Relaxed surfaces of In4SeS3 (Pmn21)

Miller indices refer to the conventional cell with roughly a = 8.0 Å, b = 9.7 Å, c = 6.6 Å. A slab's termination, or an adsorbate's site, needn't be the most stable one. Unless it was free, the lattice is the bulk crystal's, which may come from another functional.

A (010) slab (16 In, 12 S and 4 Se atoms), relaxed in r2SCAN+rVV10:
32
Lattice="6.3939 0 0 0 7.8691 0 0 0 30.5483" pbc="T T F"
In 6.172 2.117 7.186
In 6.172 5.753 7.186
S 2.517 1.991 7.914
S 2.517 5.878 7.914
In 3.129 0 9.222
Se 5.743 0 9.179
In 3.195 3.935 9.26
S 5.698 3.935 9.324
S 2.504 0 11.613
In 0.006 0 11.675
In 6.336 3.935 11.713
Se 2.553 3.935 11.765
S 5.713 1.943 13.022
S 5.713 5.926 13.022
In 2.973 1.81 13.77
In 2.973 6.059 13.77
In 6.17 2.124 16.778
In 6.17 5.745 16.778
S 2.516 1.991 17.527
S 2.516 5.878 17.527
In 3.14 0 18.835
Se 5.75 0 18.783
In 3.202 3.935 18.873
S 5.701 3.935 18.936
S 2.501 0 21.224
In 6.392 0 21.288
In 6.326 3.935 21.326
Se 2.546 3.935 21.369
S 5.714 1.943 22.634
S 5.714 5.926 22.634
In 2.975 1.818 23.362
In 2.975 6.051 23.362
